Relaxed surfaces of Bi14Te13S8 (R-3)

Miller indices refer to the conventional cell with roughly a = 11.3 Å, c = 31.6 Å. A slab's termination, or an adsorbate's site, needn't be the most stable one. Unless it was free, the lattice is the bulk crystal's, which may come from another functional.

A (0001) slab (28 Bi, 16 S and 26 Te atoms), relaxed in r2SCAN+rVV10:
70
Lattice="11.2059 0 0 -5.603 9.7046 0 0 0 31.902" pbc="T T F"
Te -0.666 2.353 7.215
Te 3.898 7.951 7.215
Te -3.232 9.105 7.215
Te 6.375 0.875 7.257
Te 3.173 3.746 7.257
Te 7.261 5.084 7.257
S 0 6.47 7.767
Bi 3.923 1.339 8.938
Bi 8.085 2.728 8.938
Bi 4.801 5.638 8.938
Bi 0 0 9.005
Bi 0.794 4.235 9.118
Bi -2.333 6.9 9.118
Bi 1.539 8.275 9.118
S 8.791 0.413 10.813
S 1.565 1.885 10.813
Te 5.603 3.235 10.828
S 6.452 7.407 10.813
S -1.578 4.569 10.858
S 2.435 6.053 10.858
S -0.857 8.786 10.858
Bi -0.803 2.225 12.559
Bi 4.077 7.897 12.559
Bi -3.274 9.287 12.559
Bi 6.407 0.836 12.717
Bi 3.124 3.738 12.717
Bi 7.278 5.13 12.717
Bi 0 6.47 12.651
S 0 0 13.939
Te 3.965 1.398 14.419
Te 8.012 2.735 14.419
Te 0.669 4.115 14.445
Te 4.831 5.572 14.419
Te -2.374 7.067 14.445
Te 1.704 8.227 14.445
Te 8.796 0.5 17.483
Te 1.638 1.837 17.483
Te -1.704 4.713 17.457
Te 2.374 5.872 17.457
Te 6.375 7.368 17.483
Te -0.669 8.824 17.457
S 5.603 3.235 17.963
Bi -0.804 2.398 19.185
Bi 3.928 7.809 19.185
Bi -3.124 9.202 19.185
Bi 6.405 1.01 19.343
Bi 3.274 3.653 19.343
Bi 7.129 5.043 19.343
Bi 0 6.47 19.251
S 0.857 4.153 21.044
S -2.435 6.886 21.044
S 1.578 8.37 21.044
Te 0 0 21.074
S 4.038 1.35 21.089
S 8.018 2.822 21.089
S 4.753 5.533 21.089
Bi -1.539 4.665 22.784
Bi 2.333 6.04 22.784
Bi -0.794 8.705 22.784
Bi 5.603 3.235 22.897
Bi 8.724 0.507 22.964
Bi 1.68 1.896 22.964
Bi 6.405 7.302 22.964
S 0 6.47 24.135
Te -0.772 2.36 24.645
Te 3.945 7.856 24.645
Te -3.173 9.193 24.645
Te 6.269 0.882 24.687
Te 3.232 3.835 24.687
Te 7.308 4.988 24.687
